Relaxed structures from a DFT study of Si on Hf's site next to a vacancy of O in HfSiO4 (I41/amd)

They can include metastable forms, forms that only their symmetry keeps from distorting, and reference structures, such as a clean host or a free molecule. Many lattices were held, and may come from another functional. Learned potentials proposed many of the starting structures, and made any amorphous part.

A supercell with the defect (29 Hf, 119 O and 31 Si atoms, charge +2), relaxed in r2SCAN:
179
Lattice="9.8718 3.2906 8.9562 3.2906 -9.8718 -8.9562 -3.2906 9.8718 -8.9562" pbc="T T T"
O 0 0.231 -16.813
Si -0.002 1.491 -15.716
O 1.161 -1.62 -15.301
O 1.205 1.555 -14.622
Hf 3.285 1.65 -14.186
O 3.29 -0.429 -13.756
O 0.006 3.701 -13.135
Si 3.294 -1.633 -12.664
Hf 0.016 1.652 -12.692
O 2.066 -4.928 -12.267
O 2.099 1.647 -12.271
O 4.536 1.642 -12.267
O 2.08 -1.631 -11.588
O 4.513 -1.636 -11.596
Si 3.284 -4.9 -11.203
Si 3.324 1.648 -11.196
Hf -0.003 4.93 -11.182
O 0.005 0.422 -10.764
O 6.709 2.845 -10.772
O 0.044 2.852 -10.79
O 3.282 -6.126 -10.108
O 3.287 -3.719 -10.098
O 3.34 0.443 -10.103
O 3.346 2.854 -10.104
Hf 3.288 -8.097 -9.729
Hf 3.306 -1.638 -9.694
Si 0.033 1.649 -9.702
Si 6.926 1.635 -9.69
Hf 3.29 4.934 -9.701
O 1.217 -1.694 -9.27
O 5.381 -1.634 -9.285
O -1.215 4.937 -9.274
O 5.381 4.901 -9.305
O 1.215 4.956 -9.281
O 8.293 1.69 -8.754
O -1.704 8.274 -8.75
O 5.353 -4.958 -8.621
O 5.68 1.622 -8.608
O 1.26 1.658 -8.628
Hf 3.291 -4.924 -8.185
Si 6.593 -1.645 -8.202
Hf 3.355 1.651 -8.235
Si 6.595 4.874 -8.233
Si -0.001 4.966 -8.204
O 3.277 -7.121 -7.812
O 3.301 -2.86 -7.798
O 3.326 -0.424 -7.806
Si 9.875 1.637 -7.834
O 3.32 3.726 -7.801
O 3.284 6.163 -7.794
O 6.582 6.104 -7.171
O 6.568 -2.859 -7.122
O 6.633 -0.428 -7.122
O 6.619 3.687 -7.126
O 0.016 3.755 -7.118
O -0.043 6.18 -7.123
Hf 0.022 1.7 -6.751
Hf 6.576 -4.939 -6.719
Si 3.308 -1.638 -6.725
Hf 6.587 1.627 -6.674
Si 3.297 4.942 -6.717
Hf 0.001 8.238 -6.667
O 2.033 -4.91 -6.311
O 4.469 -4.942 -6.318
O 4.526 1.649 -6.325
O 2.102 1.653 -6.328
O 8.715 1.665 -6.347
O 2.075 8.238 -6.327
O 4.515 8.267 -6.319
O 2.073 -1.631 -5.673
O 8.657 4.853 -5.674
O 4.509 -1.641 -5.639
O 8.66 -1.566 -5.637
O 2.079 4.943 -5.643
O 4.521 4.937 -5.647
Si 3.259 -4.939 -5.229
Hf 6.581 -1.656 -5.221
Si 3.303 1.652 -5.237
Si 9.873 1.656 -5.181
Hf 6.593 4.918 -5.232
Hf -0.005 4.954 -5.221
Si 3.299 8.233 -5.236
O 0.007 0.495 -4.879
O 6.577 7.106 -4.927
O 6.571 -6.151 -4.817
O 6.571 -3.727 -4.812
O 6.589 0.433 -4.801
O 0.001 2.887 -4.792
O 6.596 2.854 -4.795
O -0.009 7.031 -4.796
O 9.888 -3.715 -4.159
O 3.307 0.437 -4.155
O 3.295 2.861 -4.153
O 3.269 7.009 -4.172
O 3.246 -3.731 -4.139
O 9.874 0.441 -4.13
O 9.867 2.862 -4.12
O 3.315 9.439 -4.146
Si 6.571 -4.94 -3.733
Hf 9.859 -1.651 -3.744
Hf 3.273 -1.637 -3.73
Si 6.584 1.638 -3.711
Si 0.001 1.654 -3.74
Hf 3.292 4.94 -3.731
Si 6.582 8.082 -3.658
O 1.215 -1.516 -3.369
O 5.333 -1.655 -3.311
O 7.772 -1.66 -3.304
O 1.209 4.946 -3.314
O 5.383 4.956 -3.324
O 7.797 4.968 -3.333
O 7.789 -4.938 -2.656
O 5.36 -4.942 -2.649
O 1.192 1.608 -2.631
O 5.363 1.635 -2.646
O 7.795 1.628 -2.634
O 5.347 7.969 -2.636
O 7.819 7.969 -2.637
Hf 9.861 -4.971 -2.255
Si 6.542 -1.654 -2.239
Hf 3.295 1.627 -2.24
Hf 9.871 1.638 -2.211
Si 6.593 4.923 -2.234
Hf 3.3 8.216 -2.226
O 3.1 -2.861 -1.818
O 9.87 -2.893 -1.842
O 9.855 -0.451 -1.84
O 3.16 -0.434 -1.809
O 3.278 3.708 -1.825
O 3.267 6.136 -1.825
O 3.494 10.293 -1.823
O 6.582 10.071 -1.443
O 6.598 3.701 -1.169
O 6.519 -2.858 -1.146
O 6.515 -0.448 -1.147
O 6.59 6.099 -1.106
Si 9.842 -1.674 -0.784
Si 2.953 -1.646 -0.73
Hf 6.564 1.644 -0.739
Si 3.283 4.923 -0.746
Hf 6.584 8.168 -0.736
O 11.112 -4.981 -0.341
O 2.041 1.633 -0.328
O 4.476 1.634 -0.338
O 8.652 1.584 -0.313
O 4.517 8.215 -0.317
O 8.618 -1.672 0.298
O 11.06 -1.679 0.304
O 4.497 4.936 0.336
O 8.689 4.965 0.337
O 4.205 -1.657 0.35
Hf 6.493 -1.642 0.713
Si 3.267 1.635 0.746
Si 9.87 1.596 0.753
Hf 6.586 4.957 0.758
O 6.536 0.428 1.148
O 6.568 2.868 1.147
O 6.584 7.147 1.177
O 6.582 9.676 1.183
O 3.249 0.419 1.824
O 3.277 2.851 1.824
O 9.873 2.865 1.778
O 9.869 0.406 1.893
Hf 9.843 -1.73 2.107
Si 6.558 1.65 2.224
Si 6.581 8.39 2.231
O 5.37 4.96 2.639
O 7.801 4.957 2.634
O 5.356 1.639 3.311
O 7.793 1.652 3.278
O 7.792 8.315 3.316
Hf 9.868 1.8 3.626
Si 6.586 4.95 3.716
O 9.871 -0.228 4.744
O 6.574 3.73 4.796
Hf 6.593 1.65 5.221
O 8.655 1.774 5.582
Si 9.87 0.87 6.114
O 8.679 4.895 6.321

A supercell with the defect (15 Hf, 63 O and 17 Si atoms, charge +2), relaxed in HSE06:
95
Lattice="-6.5812 -6.5812 -5.9708 -6.5812 6.5812 5.9708 -6.5812 6.5812 -5.9708" pbc="T T T"
O -13.329 0.439 -10.774
Si -13.456 1.645 -9.672
O -14.794 1.673 -8.687
O -12.192 1.634 -8.606
Hf -9.877 1.649 -8.232
O -9.873 -2.777 -7.858
O -9.873 3.823 -7.903
O -9.874 -0.379 -7.769
O -16.453 3.488 -7.836
O -13.211 3.71 -7.148
Si -16.454 4.773 -6.766
Si -9.873 -1.619 -6.72
Hf -13.167 1.651 -6.693
Si -9.873 4.804 -6.636
O -11.073 1.694 -6.348
O -8.676 1.693 -6.349
O -17.658 4.871 -5.67
O -15.251 4.872 -5.669
O -11.063 -1.672 -5.613
O -8.683 -1.671 -5.613
O -11.109 4.687 -5.616
O -8.637 4.686 -5.616
Hf -6.589 -1.656 -5.226
Si -9.874 1.678 -5.244
Hf -13.165 4.932 -5.218
Hf -6.581 4.932 -5.218
O -6.684 -3.719 -4.78
O -13.134 0.433 -4.814
O -6.614 0.433 -4.814
O -13.183 2.842 -4.816
O -6.565 2.843 -4.815
O -12.995 7.02 -4.804
O -9.871 6.797 -4.405
O -9.873 0.446 -4.166
O -9.874 2.811 -4.09
O -16.455 7.027 -4.116
Hf -9.873 -1.504 -3.757
Hf -16.454 4.967 -3.778
Si -13.148 1.64 -3.724
Si -6.599 1.64 -3.724
Hf -9.873 4.888 -3.732
Si -12.866 8.226 -3.701
O -7.803 -1.641 -3.32
O -5.349 -1.615 -3.317
O -11.951 4.929 -3.305
O -7.796 4.929 -3.305
O -14.381 4.962 -3.33
O -5.365 4.962 -3.33
O -14.378 1.65 -2.667
O -5.368 1.65 -2.667
O -11.523 8.256 -2.723
O -11.94 1.635 -2.639
O -7.807 1.635 -2.638
O -14.128 8.215 -2.634
Hf -3.292 1.816 -2.303
Si -6.579 -1.645 -2.24
Hf -9.873 1.668 -2.202
Si -13.168 4.947 -2.238
Si -6.579 4.947 -2.239
O -9.873 -0.555 -1.857
O -9.873 3.83 -1.824
O -9.873 6.369 -1.816
Si -9.875 8.202 -1.828
O -3.291 -0.216 -1.207
O -6.597 6.155 -1.15
O -13.115 10.291 -1.176
O -6.548 -0.44 -1.145
O -13.174 3.734 -1.15
O -6.573 3.734 -1.15
O -13.15 6.155 -1.15
Si -9.873 5.08 -0.79
Hf -13.183 1.654 -0.731
Hf -6.562 1.654 -0.73
Hf -13.164 8.233 -0.72
O -4.505 1.776 -0.369
O -2.077 1.776 -0.369
O -11.029 8.191 -0.356
O -8.72 8.19 -0.355
O -11.086 1.63 -0.33
O -8.66 1.63 -0.329
Si -3.291 0.872 0.162
O -11.076 4.992 0.309
O -8.671 4.992 0.31
Si -9.873 1.621 0.736
Hf -6.576 4.925 0.745
Si -9.875 8.181 0.802
O -6.478 2.862 1.19
O -9.874 2.829 1.82
O -9.874 9.442 1.805
O -9.874 7.002 1.92
Hf -9.873 4.871 2.115
O -5.362 4.94 2.651
O -7.817 4.964 2.654
Si -6.587 4.935 3.731
O -6.618 6.141 4.826

A supercell with the defect (15 Hf, 63 O and 17 Si atoms, charge +2), relaxed in PBEsol:
95
Lattice="-6.5812 -6.5812 -5.9708 -6.5812 6.5812 5.9708 -6.5812 6.5812 -5.9708" pbc="T T T"
O -13.312 0.434 -10.781
Si -13.412 1.644 -9.669
O -12.135 1.636 -8.606
O -14.726 1.664 -8.636
Hf -9.874 1.655 -8.238
O -9.873 -2.78 -7.864
O -16.454 3.472 -7.866
O -9.873 3.827 -7.911
O -9.873 -0.374 -7.785
O -13.203 3.709 -7.142
Si -16.454 4.763 -6.776
Si -9.873 -1.614 -6.724
Hf -13.171 1.652 -6.704
Si -9.873 4.815 -6.638
O -11.079 1.698 -6.352
O -8.668 1.698 -6.352
O -17.663 4.86 -5.672
O -15.246 4.86 -5.671
O -11.069 -1.671 -5.609
O -8.677 -1.67 -5.609
O -11.111 4.703 -5.605
O -8.635 4.702 -5.605
Hf -6.585 -1.653 -5.228
Si -9.873 1.683 -5.244
Hf -13.169 4.932 -5.221
Hf -6.577 4.932 -5.221
O -6.657 -3.713 -4.784
O -13.138 0.428 -4.823
O -6.609 0.429 -4.823
O -13.191 2.848 -4.824
O -6.555 2.849 -4.824
O -13.015 7.015 -4.81
O -9.873 6.84 -4.35
O -9.873 0.446 -4.154
O -9.874 2.822 -4.082
O -16.455 7.019 -4.119
Hf -9.873 -1.513 -3.769
Hf -16.454 4.964 -3.779
Si -13.153 1.641 -3.725
Si -6.594 1.641 -3.725
Hf -9.873 4.897 -3.73
Si -12.914 8.226 -3.698
O -7.807 -1.647 -3.33
O -5.341 -1.605 -3.325
O -11.947 4.931 -3.314
O -7.8 4.932 -3.314
O -14.388 4.959 -3.341
O -5.359 4.96 -3.341
O -14.385 1.646 -2.651
O -5.363 1.646 -2.651
O -11.598 8.247 -2.667
O -11.938 1.636 -2.634
O -7.809 1.636 -2.634
O -14.19 8.217 -2.635
Hf -3.292 1.808 -2.284
Si -6.577 -1.642 -2.242
Hf -9.874 1.661 -2.207
Si -13.17 4.946 -2.241
Si -6.576 4.946 -2.241
O -9.873 -0.554 -1.868
O -9.873 3.819 -1.832
O -9.873 6.367 -1.835
Si -9.874 8.193 -1.812
O -3.291 -0.191 -1.203
O -13.124 10.29 -1.171
O -6.548 -0.432 -1.139
O -13.173 3.73 -1.143
O -6.573 3.73 -1.144
O -13.158 6.16 -1.146
O -6.588 6.16 -1.146
Si -9.873 5.075 -0.793
Hf -13.18 1.656 -0.731
Hf -6.566 1.656 -0.731
Hf -13.158 8.233 -0.732
O -11.091 1.627 -0.343
O -8.655 1.626 -0.343
O -4.513 1.807 -0.348
O -2.071 1.808 -0.348
O -11.033 8.183 -0.347
O -8.714 8.183 -0.346
Si -3.292 0.898 0.194
O -11.082 4.996 0.311
O -8.664 4.997 0.311
Si -9.873 1.618 0.73
Hf -6.58 4.928 0.742
Si -9.874 8.175 0.821
O -6.508 2.868 1.186
O -9.873 2.836 1.816
O -9.874 9.446 1.821
O -9.874 6.993 1.947
Hf -9.873 4.874 2.117
O -5.358 4.933 2.641
O -7.824 4.975 2.646
Si -6.588 4.939 3.729
O -6.617 6.149 4.832

A supercell with the defect (15 Hf, 63 O and 17 Si atoms, charge +2), relaxed in RPBE:
95
Lattice="-6.5812 -6.5812 -5.9708 -6.5812 6.5812 5.9708 -6.5812 6.5812 -5.9708" pbc="T T T"
O -13.321 0.432 -10.769
Si -13.43 1.647 -9.668
O -14.774 1.679 -8.683
O -12.148 1.633 -8.613
Hf -9.874 1.657 -8.236
O -9.873 -2.782 -7.865
O -16.454 3.484 -7.876
O -9.873 3.825 -7.905
O -9.873 -0.371 -7.762
O -13.208 3.702 -7.154
Si -16.454 4.767 -6.781
Si -9.873 -1.624 -6.722
Hf -13.166 1.652 -6.697
Si -9.873 4.821 -6.64
O -11.081 1.698 -6.341
O -8.666 1.698 -6.341
O -17.665 4.863 -5.684
O -15.243 4.863 -5.684
O -11.072 -1.698 -5.616
O -8.675 -1.697 -5.616
O -11.115 4.694 -5.618
O -8.631 4.693 -5.618
Hf -6.584 -1.655 -5.227
Si -9.874 1.669 -5.24
Hf -13.17 4.934 -5.219
Hf -6.577 4.935 -5.219
O -6.648 -3.709 -4.771
O -13.135 0.425 -4.813
O -6.613 0.426 -4.813
O -13.199 2.852 -4.809
O -6.548 2.852 -4.808
O -13.005 7.013 -4.798
O -9.872 6.837 -4.355
O -9.874 0.422 -4.17
O -9.874 2.813 -4.087
O -16.455 7.017 -4.12
Hf -9.873 -1.548 -3.765
Hf -16.454 4.963 -3.781
Si -13.154 1.638 -3.721
Si -6.593 1.638 -3.721
Hf -9.873 4.892 -3.729
Si -12.895 8.228 -3.697
O -7.808 -1.651 -3.32
O -5.335 -1.597 -3.311
O -11.943 4.93 -3.304
O -7.803 4.931 -3.305
O -14.391 4.965 -3.331
O -5.355 4.966 -3.331
O -14.389 1.636 -2.656
O -5.358 1.636 -2.655
O -11.548 8.262 -2.716
O -11.936 1.633 -2.641
O -7.811 1.633 -2.64
O -14.177 8.214 -2.642
Hf -3.292 1.807 -2.291
Si -6.576 -1.642 -2.241
Hf -9.873 1.65 -2.206
Si -13.169 4.947 -2.241
Si -6.577 4.947 -2.241
O -9.874 -0.549 -1.863
O -9.872 3.81 -1.82
O -9.874 6.365 -1.835
Si -9.874 8.194 -1.841
O -3.291 -0.184 -1.204
O -13.17 3.726 -1.155
O -6.576 3.725 -1.156
O -13.155 6.165 -1.156
O -6.591 6.165 -1.157
O -13.119 10.283 -1.183
O -6.546 -0.431 -1.144
Si -9.873 5.075 -0.796
Hf -13.181 1.655 -0.726
Hf -6.566 1.655 -0.726
Hf -13.163 8.234 -0.725
O -11.036 8.186 -0.358
O -8.711 8.186 -0.358
O -11.096 1.619 -0.329
O -8.651 1.618 -0.329
O -4.513 1.83 -0.322
O -2.071 1.831 -0.321
Si -3.291 0.913 0.2
O -11.085 4.997 0.3
O -8.661 4.998 0.3
Si -9.873 1.617 0.733
Hf -6.581 4.926 0.743
Si -9.874 8.176 0.802
O -6.517 2.872 1.199
O -9.873 2.839 1.809
O -9.874 9.446 1.801
O -9.874 6.993 1.925
Hf -9.873 4.878 2.118
O -5.357 4.929 2.651
O -7.83 4.983 2.66
Si -6.589 4.938 3.73
O -6.619 6.151 4.826

A supercell with the defect (15 Hf, 63 O and 17 Si atoms, charge +2), relaxed in r2SCAN:
95
Lattice="-6.5812 -6.5812 -5.9708 -6.5812 6.5812 5.9708 -6.5812 6.5812 -5.9708" pbc="T T T"
O -13.322 0.435 -10.773
Si -13.437 1.644 -9.672
O -14.769 1.671 -8.675
O -12.168 1.635 -8.61
Hf -9.876 1.653 -8.236
O -9.873 -2.778 -7.857
O -9.873 3.826 -7.902
O -9.872 -0.376 -7.768
O -16.454 3.482 -7.844
O -13.209 3.709 -7.15
Si -16.454 4.77 -6.77
Si -9.873 -1.619 -6.722
Hf -13.168 1.651 -6.698
Si -9.873 4.812 -6.637
O -11.076 1.696 -6.344
O -8.673 1.697 -6.345
O -17.66 4.867 -5.675
O -15.248 4.868 -5.674
O -11.066 -1.673 -5.616
O -8.68 -1.675 -5.615
O -11.109 4.694 -5.616
O -8.637 4.694 -5.616
Hf -6.586 -1.656 -5.227
Si -9.874 1.678 -5.243
Hf -13.166 4.931 -5.219
Hf -6.579 4.931 -5.219
O -6.669 -3.717 -4.778
O -13.139 0.431 -4.814
O -6.609 0.43 -4.813
O -13.188 2.845 -4.815
O -6.559 2.845 -4.814
O -13.003 7.017 -4.802
O -9.872 6.814 -4.387
O -9.874 0.443 -4.167
O -9.873 2.815 -4.091
O -16.456 7.024 -4.12
Hf -9.873 -1.515 -3.762
Hf -16.454 4.966 -3.778
Si -13.152 1.64 -3.725
Si -6.596 1.64 -3.724
Hf -9.873 4.891 -3.729
Si -12.888 8.226 -3.7
O -7.804 -1.644 -3.32
O -5.345 -1.613 -3.315
O -11.948 4.93 -3.304
O -7.797 4.929 -3.304
O -14.383 4.961 -3.33
O -5.362 4.96 -3.33
O -14.382 1.648 -2.664
O -5.366 1.649 -2.663
O -11.554 8.252 -2.707
O -11.94 1.634 -2.642
O -7.807 1.634 -2.641
O -14.157 8.216 -2.639
Hf -3.292 1.811 -2.297
Si -6.577 -1.644 -2.24
Hf -9.873 1.662 -2.206
Si -13.168 4.946 -2.24
Si -6.577 4.945 -2.239
O -9.872 -0.555 -1.858
O -9.873 3.825 -1.821
O -9.873 6.368 -1.822
Si -9.875 8.197 -1.824
O -3.291 -0.203 -1.202
O -13.172 3.732 -1.152
O -6.574 3.731 -1.152
O -13.154 6.157 -1.153
O -6.592 6.157 -1.153
O -13.119 10.29 -1.179
O -6.548 -0.437 -1.146
Si -9.873 5.078 -0.791
Hf -13.18 1.654 -0.731
Hf -6.566 1.654 -0.73
Hf -13.162 8.232 -0.726
O -4.509 1.792 -0.354
O -2.074 1.793 -0.354
O -11.03 8.185 -0.351
O -8.718 8.186 -0.352
O -11.088 1.626 -0.332
O -8.658 1.626 -0.331
Si -3.291 0.891 0.179
O -11.078 4.997 0.307
O -8.667 4.997 0.307
Si -9.873 1.619 0.734
Hf -6.578 4.926 0.744
Si -9.874 8.179 0.807
O -6.494 2.864 1.193
O -9.873 2.833 1.813
O -9.873 9.443 1.806
O -9.873 6.999 1.927
Hf -9.873 4.874 2.119
O -5.36 4.937 2.651
O -7.82 4.969 2.655
Si -6.587 4.937 3.73
O -6.617 6.144 4.824
